Relaxed structures from a DFT study of SiCl2OCH3 adsorbed on Si-terminated NbSi2(10-12)

They can include metastable forms and reference structures, such as a clean host or a free molecule. Learned potentials proposed many of the starting structures, and made any amorphous part.

A slab (CCl2H3Nb27OSi61), relaxed in rev-vdW-DF2 with the first 45 atoms held:
95
Lattice="14.3393 0 0 -4.658 10.7008 0 0 0 25" pbc="T T F"
Si 10.837 1.617 6
Si 6.56 2.243 6.037
Si -0.275 5.184 6
Si 9.787 5.81 6.037
Si 2.952 8.751 6
Si -1.325 9.377 6.037
Si 13.782 0.504 6.487
Si 2.67 4.071 6.487
Si 5.897 7.638 6.487
Nb 8.364 0.541 6.881
Si 4.105 1.081 6.863
Nb 11.592 4.108 6.881
Si 7.332 4.648 6.863
Nb 0.479 7.674 6.881
Si 10.559 8.215 6.863
Nb 0.284 2.986 7.313
Nb 3.511 6.553 7.313
Nb 6.738 10.12 7.313
Nb 1.702 0.082 7.744
Nb 4.929 3.648 7.744
Nb 8.156 7.215 7.744
Si 9.119 3.031 7.763
Si -1.993 6.598 7.763
Si 1.234 10.165 7.763
Si 12.238 1.901 8.138
Si 1.126 5.468 8.138
Si 4.353 9.035 8.138
Si 6.803 2.023 8.588
Si 2.526 2.649 8.626
Si 10.03 5.59 8.588
Si 5.753 6.216 8.626
Si -1.082 9.157 8.588
Si 8.981 9.783 8.626
Si 9.748 0.911 9.076
Si -1.364 4.478 9.076
Si 1.863 8.045 9.076
Nb 4.331 0.947 9.47
Si 0.071 1.487 9.451
Nb 7.558 4.514 9.47
Si 3.298 5.054 9.451
Nb 10.785 8.081 9.47
Si 6.525 8.621 9.451
Nb 10.589 3.393 9.901
Nb -0.523 6.96 9.901
Nb 2.704 10.526 9.901
Nb 12.005 0.493 10.304
Si 5.088 3.428 10.322
Nb 0.893 4.062 10.309
Si 8.307 6.991 10.323
Nb 4.123 7.617 10.303
Si -2.813 10.563 10.321
Si 8.223 2.305 10.697
Si 11.443 5.875 10.715
Si 0.337 9.422 10.745
Si 2.725 2.421 11.214
Si 12.835 3.059 11.178
Si 5.965 5.996 11.248
Si 1.723 6.632 11.177
Si 9.185 9.568 11.233
Si 4.961 10.2 11.179
Si 5.707 1.35 11.714
Si 8.922 4.899 11.724
Si -2.174 8.486 11.698
Nb 0.305 1.383 12.03
Nb 3.537 4.95 12.038
Nb 6.766 8.513 12.037
Si 10.474 1.886 12.212
Si -0.595 5.413 12.213
Si 2.624 8.997 12.191
Nb 3.349 0.214 12.447
Nb 6.58 3.771 12.421
Nb 9.798 7.357 12.422
Nb 7.992 0.892 12.831
Si 12.277 0.202 12.943
Nb 11.186 4.406 12.858
Si 4.413 7.359 12.942
Nb 0.078 8.021 12.937
Si 1.198 3.754 12.957
Si 4.147 2.667 13.188
Si 7.4 6.204 13.231
Si -3.718 9.789 13.23
Si -2.237 6.727 13.429
Si 12.788 2.557 13.575
Si 8.921 3.27 13.598
Si 1.744 6.177 13.561
Si 4.922 9.732 13.584
Si 1.125 10.43 13.577
Si -1.151 10.531 14.957
O 5.203 0.231 15.324
Cl -0.837 8.375 15.516
H 6.978 0.485 16.337
C 5.974 0.095 16.549
Cl 2.525 0.556 16.647
H 1.365 9.739 16.842
H 5.479 0.692 17.323

A slab (CCl2H3Nb27OSi61), relaxed in rev-vdW-DF2 with the first 45 atoms held:
95
Lattice="14.3393 0 0 -4.658 10.7008 0 0 0 25" pbc="T T F"
Si 10.837 1.617 6
Si 6.56 2.243 6.037
Si -0.275 5.184 6
Si 9.787 5.81 6.037
Si 2.952 8.751 6
Si -1.325 9.377 6.037
Si 13.782 0.504 6.487
Si 2.67 4.071 6.487
Si 5.897 7.638 6.487
Nb 8.364 0.541 6.881
Si 4.105 1.081 6.863
Nb 11.592 4.108 6.881
Si 7.332 4.648 6.863
Nb 0.479 7.674 6.881
Si 10.559 8.215 6.863
Nb 0.284 2.986 7.313
Nb 3.511 6.553 7.313
Nb 6.738 10.12 7.313
Nb 1.702 0.082 7.744
Nb 4.929 3.648 7.744
Nb 8.156 7.215 7.744
Si 9.119 3.031 7.763
Si -1.993 6.598 7.763
Si 1.234 10.165 7.763
Si 12.238 1.901 8.138
Si 1.126 5.468 8.138
Si 4.353 9.035 8.138
Si 6.803 2.023 8.588
Si 2.526 2.649 8.626
Si 10.03 5.59 8.588
Si 5.753 6.216 8.626
Si -1.082 9.157 8.588
Si 8.981 9.783 8.626
Si 9.748 0.911 9.076
Si -1.364 4.478 9.076
Si 1.863 8.045 9.076
Nb 4.331 0.947 9.47
Si 0.071 1.487 9.451
Nb 7.558 4.514 9.47
Si 3.298 5.054 9.451
Nb 10.785 8.081 9.47
Si 6.525 8.621 9.451
Nb 10.589 3.393 9.901
Nb -0.523 6.96 9.901
Nb 2.704 10.526 9.901
Nb 12.008 0.493 10.31
Si 5.079 3.425 10.32
Nb 0.892 4.059 10.307
Si 8.316 6.995 10.323
Nb 4.123 7.64 10.321
Si -2.803 10.557 10.326
Si 8.225 2.312 10.703
Si 11.447 5.869 10.713
Si 0.33 9.438 10.712
Si 4.978 10.237 11.138
Si 12.834 3.068 11.181
Si 5.954 5.999 11.248
Si 1.722 6.631 11.184
Si 2.724 2.427 11.253
Si 9.182 9.566 11.261
Si 5.711 1.334 11.71
Si 8.941 4.904 11.69
Si -2.176 8.46 11.713
Nb 0.305 1.379 12.041
Nb 3.531 4.934 12.038
Nb 6.76 8.514 12.036
Si 10.465 1.899 12.223
Si -0.654 5.467 12.215
Si 2.563 9.009 12.22
Nb 3.36 0.205 12.412
Nb 6.583 3.779 12.392
Nb 9.813 7.34 12.409
Si 12.259 0.227 12.948
Nb 7.987 0.892 12.886
Si 1.151 3.779 12.943
Nb 11.187 4.456 12.871
Si 4.379 7.284 12.935
Nb 0.083 8.015 12.871
Si 4.196 2.626 13.211
Si 7.441 6.195 13.204
Si -3.683 9.767 13.214
Si 4.861 9.57 13.522
Si 12.819 2.614 13.577
Si 8.906 3.31 13.596
Si 1.669 6.138 13.58
Si -2.197 6.865 13.608
Si 1.028 10.429 13.584
O 4.86 9.692 15.328
Si 8.703 0.624 15.379
H 5.743 7.937 15.976
Cl 10.262 1.68 16.321
C 5.655 8.976 16.318
H 6.642 9.449 16.392
Cl 7.379 0.312 16.968
H 5.118 9.029 17.271

A slab (CCl2H3Nb27OSi61), relaxed in rev-vdW-DF2 with the first 45 atoms held:
95
Lattice="14.3393 0 0 -4.658 10.7008 0 0 0 25" pbc="T T F"
Si 10.837 1.617 6
Si 6.56 2.243 6.037
Si -0.275 5.184 6
Si 9.787 5.81 6.037
Si 2.952 8.751 6
Si -1.325 9.377 6.037
Si 13.782 0.504 6.487
Si 2.67 4.071 6.487
Si 5.897 7.638 6.487
Nb 8.364 0.541 6.881
Si 4.105 1.081 6.863
Nb 11.592 4.108 6.881
Si 7.332 4.648 6.863
Nb 0.479 7.674 6.881
Si 10.559 8.215 6.863
Nb 0.284 2.986 7.313
Nb 3.511 6.553 7.313
Nb 6.738 10.12 7.313
Nb 1.702 0.082 7.744
Nb 4.929 3.648 7.744
Nb 8.156 7.215 7.744
Si 9.119 3.031 7.763
Si -1.993 6.598 7.763
Si 1.234 10.165 7.763
Si 12.238 1.901 8.138
Si 1.126 5.468 8.138
Si 4.353 9.035 8.138
Si 6.803 2.023 8.588
Si 2.526 2.649 8.626
Si 10.03 5.59 8.588
Si 5.753 6.216 8.626
Si -1.082 9.157 8.588
Si 8.981 9.783 8.626
Si 9.748 0.911 9.076
Si -1.364 4.478 9.076
Si 1.863 8.045 9.076
Nb 4.331 0.947 9.47
Si 0.071 1.487 9.451
Nb 7.558 4.514 9.47
Si 3.298 5.054 9.451
Nb 10.785 8.081 9.47
Si 6.525 8.621 9.451
Nb 10.589 3.393 9.901
Nb -0.523 6.96 9.901
Nb 2.704 10.526 9.901
Nb 11.998 0.483 10.319
Si 5.074 3.422 10.318
Nb 0.899 4.056 10.296
Si 8.3 6.988 10.313
Nb 4.117 7.623 10.302
Si -2.774 10.576 10.401
Si 8.219 2.303 10.701
Si 11.461 5.865 10.706
Si 0.33 9.444 10.716
Si 9.274 9.56 11.057
Si 12.848 3.049 11.206
Si 5.95 6.005 11.245
Si 1.72 6.616 11.168
Si 4.95 10.178 11.169
Si 2.729 2.418 11.29
Si 5.701 1.308 11.7
Si 8.94 4.884 11.706
Si -2.189 8.453 11.713
Nb 3.543 4.946 12.041
Nb 0.267 1.338 12.146
Nb 6.806 8.523 12.07
Si 10.406 1.947 12.175
Si -0.667 5.465 12.206
Si 2.59 9.008 12.2
Nb 6.585 3.772 12.386
Nb 9.785 7.303 12.403
Nb 3.4 0.21 12.524
Nb 7.972 0.889 12.856
Si 1.124 3.843 12.896
Nb 11.197 4.45 12.864
Si 4.426 7.399 12.943
Nb 0.084 8.015 12.854
Si 12.122 0.291 12.968
Si 4.277 2.65 13.22
Si 7.408 6.153 13.207
Si 9.37 9.571 13.417
Si 12.762 2.6 13.64
Si 8.908 3.301 13.618
Si 1.747 6.206 13.579
Si -2.186 6.838 13.608
Si 5.004 9.823 13.583
Si 1.109 10.41 13.594
Si 1.169 1.018 14.571
O -2.17 10.619 14.599
H -1.071 9.214 15.632
Cl 1.885 2.566 15.837
C -1.49 10.213 15.813
Cl 14.193 0.088 16.034
H 3.972 0.228 16.037
H -2.216 10.178 16.635

A slab (CCl2H3Nb27OSi61), relaxed in rev-vdW-DF2 with the first 45 atoms held:
95
Lattice="14.3393 0 0 -4.658 10.7008 0 0 0 25" pbc="T T F"
Si 10.837 1.617 6
Si 6.56 2.243 6.037
Si -0.275 5.184 6
Si 9.787 5.81 6.037
Si 2.952 8.751 6
Si -1.325 9.377 6.037
Si 13.782 0.504 6.487
Si 2.67 4.071 6.487
Si 5.897 7.638 6.487
Nb 8.364 0.541 6.881
Si 4.105 1.081 6.863
Nb 11.592 4.108 6.881
Si 7.332 4.648 6.863
Nb 0.479 7.674 6.881
Si 10.559 8.215 6.863
Nb 0.284 2.986 7.313
Nb 3.511 6.553 7.313
Nb 6.738 10.12 7.313
Nb 1.702 0.082 7.744
Nb 4.929 3.648 7.744
Nb 8.156 7.215 7.744
Si 9.119 3.031 7.763
Si -1.993 6.598 7.763
Si 1.234 10.165 7.763
Si 12.238 1.901 8.138
Si 1.126 5.468 8.138
Si 4.353 9.035 8.138
Si 6.803 2.023 8.588
Si 2.526 2.649 8.626
Si 10.03 5.59 8.588
Si 5.753 6.216 8.626
Si -1.082 9.157 8.588
Si 8.981 9.783 8.626
Si 9.748 0.911 9.076
Si -1.364 4.478 9.076
Si 1.863 8.045 9.076
Nb 4.331 0.947 9.47
Si 0.071 1.487 9.451
Nb 7.558 4.514 9.47
Si 3.298 5.054 9.451
Nb 10.785 8.081 9.47
Si 6.525 8.621 9.451
Nb 10.589 3.393 9.901
Nb -0.523 6.96 9.901
Nb 2.704 10.526 9.901
Nb 12.008 0.489 10.305
Si 5.103 3.428 10.341
Nb 0.886 4.063 10.304
Si 8.312 6.987 10.322
Nb 4.126 7.619 10.312
Si -2.808 10.552 10.321
Si 8.209 2.326 10.711
Si 11.441 5.872 10.709
Si 0.34 9.436 10.712
Si 4.965 10.177 11.139
Si 2.704 2.412 11.184
Si 12.839 3.067 11.175
Si 1.719 6.63 11.187
Si 5.95 5.979 11.265
Si 9.182 9.562 11.259
Si 5.699 1.347 11.745
Si 8.925 4.888 11.717
Si -2.182 8.455 11.706
Nb 0.307 1.377 12.036
Nb 3.519 4.942 12.028
Nb 6.769 8.504 12.036
Si 10.483 1.883 12.187
Si -0.659 5.456 12.213
Si 2.571 9.016 12.222
Nb 3.343 0.204 12.405
Nb 9.807 7.332 12.41
Nb 6.567 3.764 12.488
Nb 7.999 0.879 12.841
Nb 0.07 7.993 12.847
Si 12.272 0.225 12.94
Si 1.168 3.766 12.938
Nb 11.194 4.446 12.86
Si 4.359 7.334 12.96
Si 4.023 2.654 13.183
Si 7.435 6.22 13.207
Si -3.673 9.764 13.21
Si 4.939 9.706 13.521
Si 12.818 2.606 13.572
Si 8.991 3.259 13.587
Si 1.647 6.12 13.584
Si -2.197 6.87 13.606
Si 0.978 10.357 13.602
Si 7.184 1.334 15.201
O 5.82 0.196 15.391
Cl 6.116 3.207 15.471
H -0.42 9.869 16.24
C 4.801 0.09 16.431
H 4.141 0.965 16.373
Cl 8.126 1.132 17.05
H 5.317 0.044 17.397

A slab (CCl2H3Nb27OSi61), relaxed in rev-vdW-DF2 with the first 45 atoms held:
95
Lattice="14.3393 0 0 -4.658 10.7008 0 0 0 25" pbc="T T F"
Si 10.837 1.617 6
Si 6.56 2.243 6.037
Si -0.275 5.184 6
Si 9.787 5.81 6.037
Si 2.952 8.751 6
Si -1.325 9.377 6.037
Si 13.782 0.504 6.487
Si 2.67 4.071 6.487
Si 5.897 7.638 6.487
Nb 8.364 0.541 6.881
Si 4.105 1.081 6.863
Nb 11.592 4.108 6.881
Si 7.332 4.648 6.863
Nb 0.479 7.674 6.881
Si 10.559 8.215 6.863
Nb 0.284 2.986 7.313
Nb 3.511 6.553 7.313
Nb 6.738 10.12 7.313
Nb 1.702 0.082 7.744
Nb 4.929 3.648 7.744
Nb 8.156 7.215 7.744
Si 9.119 3.031 7.763
Si -1.993 6.598 7.763
Si 1.234 10.165 7.763
Si 12.238 1.901 8.138
Si 1.126 5.468 8.138
Si 4.353 9.035 8.138
Si 6.803 2.023 8.588
Si 2.526 2.649 8.626
Si 10.03 5.59 8.588
Si 5.753 6.216 8.626
Si -1.082 9.157 8.588
Si 8.981 9.783 8.626
Si 9.748 0.911 9.076
Si -1.364 4.478 9.076
Si 1.863 8.045 9.076
Nb 4.331 0.947 9.47
Si 0.071 1.487 9.451
Nb 7.558 4.514 9.47
Si 3.298 5.054 9.451
Nb 10.785 8.081 9.47
Si 6.525 8.621 9.451
Nb 10.589 3.393 9.901
Nb -0.523 6.96 9.901
Nb 2.704 10.526 9.901
Nb 12.006 0.493 10.306
Si 5.074 3.423 10.329
Nb 0.894 4.064 10.31
Si 8.324 7.002 10.32
Nb 4.123 7.631 10.3
Si -2.798 10.565 10.32
Si 8.23 2.297 10.707
Si 11.453 5.867 10.709
Si 0.335 9.435 10.709
Si 2.72 2.427 11.244
Si 12.835 3.074 11.183
Si 1.717 6.641 11.182
Si 9.187 9.569 11.245
Si 4.945 10.199 11.168
Si 5.91 5.984 11.293
Si 5.718 1.314 11.694
Si 8.943 4.87 11.725
Si -2.172 8.472 11.707
Nb 0.309 1.384 12.036
Nb 3.517 4.955 12.038
Nb 6.76 8.536 12.016
Si 10.485 1.885 12.196
Si -0.644 5.47 12.215
Si 2.571 9.032 12.215
Nb 3.361 0.207 12.411
Nb 6.592 3.741 12.44
Nb 9.831 7.343 12.391
Si 12.28 0.234 12.945
Nb 7.968 0.88 12.867
Nb 11.193 4.454 12.873
Si 4.361 7.38 12.929
Nb 0.08 8.028 12.868
Si 1.151 3.804 12.951
Si 4.221 2.616 13.198
Si 7.478 6.299 13.177
Si -3.702 9.77 13.213
Si 12.819 2.606 13.582
Si 8.969 3.241 13.596
Si 1.698 6.182 13.581
Si -2.19 6.865 13.593
Si 4.98 9.782 13.571
Si 1.036 10.432 13.606
Si 6.292 4.408 14.949
O 7.139 6.007 14.952
H 7.972 7.761 15.67
Cl 4.488 5.003 15.886
C 7.284 6.984 16.028
H 6.298 7.406 16.257
Cl 7.248 3.483 16.578
H 7.701 6.462 16.897
